Relaxed structures from a DFT study of one Ne atom on free-standing pristine monolayer 1H-WSe2

They can include metastable forms, forms that only their symmetry keeps from distorting, and reference structures, such as a clean host or a free molecule. Many lattices were held, and may come from another functional. Learned potentials proposed many of the starting structures, and made any amorphous part.

A sheet (1 Ne, 54 Se and 27 W atoms), relaxed in r2SCAN+rVV10:
82
Lattice="14.869 8.5846 0 -14.869 8.5846 0 0 0 17" pbc="T T F"
Se -1.652 0.954 5.134
Se 1.652 0.955 5.133
Se -6.607 3.815 5.135
Se -3.304 3.816 5.135
Se 0 3.816 5.134
Se 3.305 3.817 5.133
Se 6.609 3.816 5.133
Se -11.565 6.677 5.133
Se -8.26 6.677 5.133
Se -4.955 6.677 5.134
Se -1.652 6.677 5.135
Se 1.652 6.678 5.133
Se 4.957 6.678 5.133
Se 8.261 6.678 5.134
Se 11.565 6.678 5.135
Se -9.911 9.539 5.132
Se -6.607 9.539 5.133
Se -3.303 9.538 5.134
Se 0 9.539 5.134
Se 3.304 9.539 5.134
Se 6.609 9.539 5.135
Se 9.914 9.539 5.135
Se -4.955 12.401 5.134
Se -1.652 12.4 5.134
Se 1.652 12.4 5.134
Se 4.957 12.4 5.134
Se 0 15.262 5.134
W -3.303 1.908 6.798
W 0.001 1.908 6.796
W 3.305 1.908 6.796
W -8.26 4.77 6.796
W -4.956 4.769 6.797
W -1.651 4.769 6.797
W 1.653 4.771 6.795
W 4.956 4.77 6.795
W 8.261 4.77 6.796
W -13.217 7.632 6.796
W -9.912 7.631 6.795
W -6.608 7.631 6.796
W -3.304 7.631 6.797
W 0 7.631 6.797
W 3.305 7.631 6.796
W 6.609 7.631 6.797
W 9.913 7.631 6.798
W 13.218 7.632 6.797
W -8.26 10.493 6.795
W -4.956 10.493 6.796
W -1.652 10.493 6.797
W 1.652 10.493 6.797
W 4.957 10.493 6.797
W 8.261 10.493 6.797
W -3.304 13.355 6.797
W 0 13.355 6.796
W 3.304 13.355 6.796
Se -1.65 0.955 8.46
Se 1.653 0.955 8.458
Se -6.608 3.816 8.46
Se -3.303 3.816 8.46
Se 0.002 3.816 8.459
Se 3.304 3.816 8.457
Se 6.608 3.815 8.458
Se -11.565 6.679 8.458
Se -8.261 6.678 8.458
Se -4.956 6.678 8.459
Se -1.651 6.677 8.46
Se 1.653 6.677 8.459
Se 4.956 6.677 8.459
Se 8.261 6.677 8.459
Se 11.566 6.677 8.46
Se -9.912 9.539 8.457
Se -6.609 9.539 8.458
Se -3.304 9.539 8.459
Se 0 9.539 8.459
Se 3.304 9.539 8.459
Se 6.609 9.539 8.459
Se 9.913 9.539 8.46
Se -4.956 12.4 8.459
Se -1.651 12.401 8.459
Se 1.653 12.401 8.459
Se 4.956 12.401 8.459
Se 0.001 15.262 8.459
Ne 0.804 2.327 11.868

A sheet (1 Ne, 54 Se and 27 W atoms), relaxed in r2SCAN+rVV10:
82
Lattice="14.869 8.5846 0 -14.869 8.5846 0 0 0 17" pbc="T T F"
Se -1.652 0.953 5.338
Se 1.651 0.954 5.338
Se -6.608 3.815 5.338
Se -3.304 3.815 5.338
Se 0 3.814 5.338
Se 3.304 3.816 5.338
Se 6.609 3.815 5.338
Se -11.566 6.678 5.338
Se -8.261 6.677 5.338
Se -4.956 6.677 5.337
Se -1.652 6.677 5.338
Se 1.652 6.677 5.338
Se 4.956 6.677 5.337
Se 8.261 6.677 5.338
Se 11.566 6.677 5.339
Se -9.913 9.538 5.338
Se -6.608 9.538 5.337
Se -3.305 9.538 5.337
Se 0 9.538 5.338
Se 3.305 9.538 5.337
Se 6.608 9.538 5.337
Se 9.913 9.538 5.338
Se -4.956 12.4 5.338
Se -1.652 12.4 5.339
Se 1.652 12.4 5.338
Se 4.956 12.4 5.338
Se 0 15.262 5.338
W -3.304 1.907 7
W 0 1.907 7.001
W 3.304 1.907 7
W -8.261 4.769 7
W -4.956 4.77 7
W -1.652 4.769 7.001
W 1.652 4.769 7.001
W 4.957 4.77 7
W 8.26 4.769 7
W -13.218 7.631 7.001
W -9.913 7.631 7.001
W -6.608 7.631 7
W -3.305 7.631 7
W 0 7.631 7
W 3.305 7.631 7
W 6.608 7.631 7
W 9.913 7.63 7.001
W 13.217 7.631 7.002
W -8.26 10.492 7
W -4.957 10.492 7
W -1.653 10.492 7
W 1.653 10.492 7
W 4.957 10.492 7
W 8.26 10.492 7
W -3.304 13.354 7.001
W 0 13.354 7.001
W 3.304 13.354 7.001
Se -1.653 0.954 8.664
Se 1.653 0.954 8.664
Se -6.609 3.815 8.663
Se -3.304 3.815 8.663
Se 0 3.815 8.664
Se 3.304 3.815 8.663
Se 6.608 3.815 8.663
Se -11.565 6.677 8.664
Se -8.26 6.677 8.663
Se -4.956 6.677 8.663
Se -1.652 6.677 8.663
Se 1.652 6.677 8.663
Se 4.956 6.677 8.663
Se 8.26 6.677 8.663
Se 11.565 6.677 8.664
Se -9.913 9.539 8.663
Se -6.608 9.538 8.663
Se -3.305 9.538 8.663
Se 0 9.538 8.663
Se 3.305 9.538 8.663
Se 6.608 9.538 8.663
Se 9.913 9.539 8.663
Se -4.957 12.399 8.663
Se -1.652 12.4 8.663
Se 1.652 12.4 8.663
Se 4.957 12.399 8.663
Se 0 15.261 8.664
Ne 0.015 0.031 11.663

A sheet (1 Ne, 54 Se and 27 W atoms), relaxed in r2SCAN+rVV10:
82
Lattice="14.869 8.5846 0 -14.869 8.5846 0 0 0 17" pbc="T T F"
Se -6.594 3.807 6.836
Se -3.308 3.845 6.838
Se 3.308 3.845 6.838
Se 6.594 3.807 6.836
Se 0 3.952 6.771
Se -11.446 6.609 6.771
Se 11.447 6.609 6.771
Se -8.221 6.662 6.837
Se -4.948 6.683 6.83
Se -1.658 6.719 6.837
Se 1.659 6.719 6.837
Se 4.948 6.683 6.83
Se 8.221 6.662 6.837
Se -9.886 9.527 6.838
Se -6.607 9.528 6.83
Se -3.314 9.543 6.83
Se 3.314 9.543 6.83
Se 6.607 9.528 6.83
Se 9.886 9.527 6.838
Se 0 9.555 6.836
Se -4.989 12.374 6.837
Se -1.676 12.382 6.838
Se 1.676 12.383 6.838
Se 4.989 12.374 6.837
Se -1.732 1 6.854
Se 1.732 1 6.854
Se 0 15.169 6.854
Ne -0.001 0 8.499
W -3.366 1.943 8.5
W 3.367 1.944 8.5
W 0 2.197 8.5
W -8.235 4.755 8.501
W -4.952 4.787 8.501
W -1.635 4.818 8.5
W 1.636 4.817 8.5
W 4.952 4.786 8.501
W 8.235 4.755 8.501
W -12.966 7.486 8.5
W 12.966 7.486 8.5
W -9.879 7.592 8.5
W -6.588 7.63 8.501
W -3.313 7.649 8.501
W 3.314 7.649 8.501
W 6.588 7.63 8.501
W 9.879 7.592 8.5
W 0 7.66 8.501
W -8.248 10.48 8.501
W -4.967 10.476 8.501
W -1.669 10.487 8.501
W 1.669 10.487 8.501
W 4.967 10.475 8.501
W 8.248 10.48 8.501
W -3.354 13.344 8.5
W 0 13.282 8.5
W 3.355 13.345 8.5
Se -1.732 1 10.145
Se 1.732 1 10.145
Se 0 15.169 10.145
Se -6.594 3.807 10.165
Se -3.307 3.844 10.163
Se 3.307 3.844 10.163
Se 6.594 3.807 10.165
Se 0 3.951 10.229
Se -11.447 6.609 10.229
Se 11.447 6.609 10.229
Se -8.222 6.662 10.164
Se -4.948 6.683 10.171
Se -1.658 6.718 10.164
Se 1.659 6.718 10.164
Se 4.948 6.683 10.171
Se 8.222 6.662 10.164
Se -9.886 9.527 10.163
Se -6.607 9.528 10.171
Se -3.313 9.543 10.171
Se 3.314 9.543 10.171
Se 6.608 9.528 10.171
Se 9.886 9.527 10.163
Se 0 9.555 10.165
Se -4.989 12.374 10.165
Se -1.675 12.383 10.163
Se 1.676 12.383 10.162
Se 4.989 12.374 10.164
